Relaxed structures: P63/mmc MoS2(0001) on Pna21 BeSiN2(100)

6 cells of MoS2(0001) on 2 of BeSiN2(100), with [10-10] along [010]; the film is strained by +4.4% and −1.9% in the plane and −0.1% along its normal. The learned potential PET-MAD placed the film on the substrate, for up to three pairs of terminations. DFT then relaxed up to 6 Å on each side of the interface, with the rest of the substrate held and the rest of the film rigid, and the same atoms of each slab alone.

The interface (28 Be, 24 Mo, 56 N, 48 S and 28 Si atoms), relaxed in r2SCAN+rVV10:
184
Lattice="0 5.7387 0 -9.3444 0 0 0 0 53.76" pbc="T T F"
N -8.743 2.176 6.988
N -4.071 2.176 6.988
N -8.716 5.062 6.963
N -4.043 5.062 6.963
Si -7.122 2.17 7.196
Si -2.449 2.17 7.196
Be -7.171 5.041 7.185
Be -2.498 5.041 7.185
Be -9.326 0.682 7.606
Be -4.654 0.682 7.606
N -6.382 3.613 7.625
N -1.71 3.613 7.625
Si -9.295 3.678 7.663
Si -4.623 3.678 7.663
N -6.419 0.734 7.757
N -1.747 0.734 7.757
Si -7.014 0.709 9.443
Si -2.342 0.709 9.443
N -8.786 3.598 9.392
N -4.114 3.598 9.392
N -8.738 0.715 9.473
N -4.066 0.715 9.473
Be -7.041 3.599 9.503
Be -2.369 3.599 9.503
N -6.438 2.142 10.236
N -1.766 2.142 10.236
Be -9.33 2.16 10.219
Be -4.658 2.16 10.219
Si -9.322 5.018 10.237
N -6.407 5.03 10.212
Si -4.65 5.018 10.237
N -1.735 5.03 10.212
N -8.754 2.169 11.912
Si -7.006 2.152 11.883
N -4.082 2.169 11.912
Si -2.333 2.152 11.883
N -8.78 5.003 11.883
Be -7.007 5.02 11.895
N -4.108 5.003 11.883
Be -2.335 5.02 11.895
Be -9.343 0.719 12.716
N -6.444 0.735 12.728
Be -4.671 0.719 12.716
N -1.772 0.735 12.728
Si -9.342 3.587 12.727
N -6.418 3.57 12.699
Si -4.669 3.587 12.727
N -1.746 3.57 12.699
N -8.754 0.701 14.396
Si -7.006 0.718 14.368
N -4.082 0.701 14.396
Si -2.333 0.718 14.368
N -8.78 3.605 14.368
Be -7.007 3.588 14.38
N -4.108 3.605 14.368
Be -2.335 3.588 14.38
N -6.444 2.134 15.212
N -1.772 2.134 15.212
Be -9.343 2.151 15.2
Be -4.671 2.151 15.2
Si -9.342 5.021 15.212
N -6.418 5.038 15.184
Si -4.669 5.021 15.212
N -1.746 5.038 15.184
N -8.754 2.169 16.881
Si -7.006 2.152 16.853
N -4.082 2.169 16.881
Si -2.333 2.152 16.853
N -8.78 5.003 16.853
Be -7.007 5.02 16.865
N -4.108 5.003 16.853
Be -2.335 5.02 16.865
Be -9.343 0.719 17.685
N -6.444 0.735 17.697
Be -4.671 0.719 17.685
N -1.772 0.735 17.697
Si -9.342 3.587 17.697
N -6.418 3.57 17.669
Si -4.669 3.587 17.697
N -1.746 3.57 17.669
Si -6.994 0.718 19.347
Si -2.312 0.72 19.349
N -8.774 3.592 19.345
N -4.102 3.595 19.343
N -8.75 0.704 19.382
N -4.072 0.708 19.373
Be -6.997 3.574 19.361
Be -2.321 3.576 19.36
Be -4.699 2.143 20.114
Be -0.029 2.152 20.124
N -6.405 5.021 20.114
Si -4.674 5.024 20.146
N -1.734 5.019 20.117
N -6.453 2.135 20.184
N -1.772 2.141 20.183
Si -0.002 5.013 20.162
N -8.739 5.016 21.834
N -4.066 5.006 21.83
Si -6.959 2.064 21.908
N -4.033 2.141 21.919
Si -2.267 2.08 21.905
Be -6.973 5.049 21.927
Be -2.295 5.038 21.925
N -8.713 2.155 21.978
Be -4.792 0.703 22.414
Be -0.135 0.708 22.396
Si -4.763 3.575 22.407
Si -0.059 3.609 22.537
N -6.35 0.673 22.594
N -1.696 0.672 22.586
N -6.393 3.557 22.556
N -1.706 3.565 22.574
S -8.873 4.435 25.224
S -7.288 1.621 25.294
S -4.186 1.626 25.312
S -1.088 1.632 25.311
S -5.715 4.52 25.333
S -2.651 4.51 25.32
Mo -8.861 0.657 26.818
Mo -7.296 3.511 26.82
Mo -1.082 3.516 26.834
Mo -5.75 0.661 26.856
Mo -2.625 0.655 26.858
Mo -4.184 3.529 26.877
S -8.856 4.495 28.345
S -7.319 1.63 28.38
S -4.187 1.623 28.404
S -1.056 1.625 28.385
S -5.762 4.495 28.396
S -2.617 4.496 28.404
S -8.857 0.604 31.483
S -5.742 0.604 31.483
S -2.628 0.604 31.483
S -7.3 3.474 31.483
S -4.185 3.474 31.483
S -1.07 3.474 31.483
Mo -7.301 1.577 33.029
Mo -4.186 1.577 33.029
Mo -1.071 1.577 33.029
Mo -8.858 4.446 33.029
Mo -5.743 4.446 33.029
Mo -2.628 4.446 33.029
S -8.858 0.606 34.576
S -5.743 0.606 34.576
S -2.629 0.606 34.576
S -7.301 3.475 34.576
S -4.186 3.475 34.576
S -1.071 3.475 34.576
S -7.302 1.577 37.679
S -4.187 1.577 37.679
S -1.072 1.577 37.679
S -8.859 4.446 37.679
S -5.744 4.446 37.679
S -2.63 4.446 37.679
Mo -8.859 0.604 39.225
Mo -5.744 0.604 39.225
Mo -2.629 0.604 39.225
Mo -7.301 3.474 39.225
Mo -4.186 3.474 39.225
Mo -1.072 3.474 39.225
S -7.301 1.577 40.771
S -4.186 1.577 40.771
S -1.071 1.577 40.771
S -8.858 4.447 40.771
S -5.743 4.447 40.771
S -2.628 4.447 40.771
S -8.855 0.599 43.828
S -5.74 0.599 43.828
S -2.625 0.599 43.828
S -7.297 3.469 43.828
S -4.182 3.469 43.828
S -1.068 3.469 43.828
Mo -7.298 1.573 45.374
Mo -4.183 1.573 45.374
Mo -1.068 1.573 45.374
Mo -8.855 4.443 45.374
Mo -5.74 4.443 45.374
Mo -2.626 4.443 45.374
S -8.854 0.602 46.92
S -5.74 0.602 46.92
S -2.625 0.602 46.92
S -7.297 3.471 46.92
S -4.182 3.471 46.92
S -1.067 3.471 46.92

The strained slab of P63/mmc MoS2(0001) alone (24 Mo and 48 S atoms), relaxed in r2SCAN+rVV10:
72
Lattice="0 5.7387 0 -9.3444 0 0 0 0 35.84" pbc="T T F"
S -7.301 1.583 7.116
S -4.186 1.583 7.116
S -1.071 1.583 7.116
S -8.858 4.452 7.116
S -5.743 4.452 7.116
S -2.629 4.452 7.116
Mo -8.858 0.611 8.657
Mo -5.743 0.611 8.657
Mo -2.629 0.611 8.657
Mo -7.301 3.481 8.657
Mo -4.186 3.481 8.657
Mo -1.071 3.481 8.657
S -7.301 1.584 10.199
S -4.186 1.583 10.199
S -1.071 1.584 10.199
S -8.858 4.453 10.199
S -5.744 4.453 10.199
S -2.629 4.453 10.199
S -8.858 0.602 13.276
S -5.743 0.602 13.276
S -2.628 0.602 13.276
S -7.301 3.471 13.276
S -4.186 3.471 13.276
S -1.071 3.471 13.276
Mo -7.301 1.574 14.822
Mo -4.186 1.574 14.822
Mo -1.072 1.574 14.822
Mo -8.859 4.444 14.822
Mo -5.744 4.444 14.822
Mo -2.629 4.444 14.822
S -8.859 0.603 16.369
S -5.744 0.603 16.369
S -2.629 0.603 16.369
S -7.302 3.472 16.369
S -4.187 3.472 16.369
S -1.072 3.472 16.369
S -7.303 1.574 19.472
S -4.188 1.574 19.472
S -1.073 1.574 19.472
S -8.86 4.444 19.472
S -5.745 4.444 19.472
S -2.63 4.444 19.472
Mo -8.859 0.601 21.018
Mo -5.745 0.601 21.018
Mo -2.63 0.601 21.018
Mo -7.302 3.471 21.018
Mo -4.187 3.471 21.018
Mo -1.072 3.471 21.018
S -7.301 1.574 22.564
S -4.186 1.574 22.564
S -1.072 1.574 22.564
S -8.859 4.444 22.564
S -5.744 4.444 22.564
S -2.629 4.444 22.564
S -8.855 0.596 25.621
S -5.74 0.596 25.621
S -2.626 0.596 25.621
S -7.298 3.466 25.621
S -4.183 3.466 25.621
S -1.068 3.466 25.621
Mo -7.298 1.571 27.167
Mo -4.184 1.571 27.167
Mo -1.069 1.571 27.167
Mo -8.856 4.44 27.167
Mo -5.741 4.44 27.167
Mo -2.626 4.44 27.167
S -8.855 0.599 28.713
S -5.74 0.599 28.713
S -2.626 0.599 28.713
S -7.298 3.469 28.713
S -4.183 3.469 28.713
S -1.068 3.469 28.713
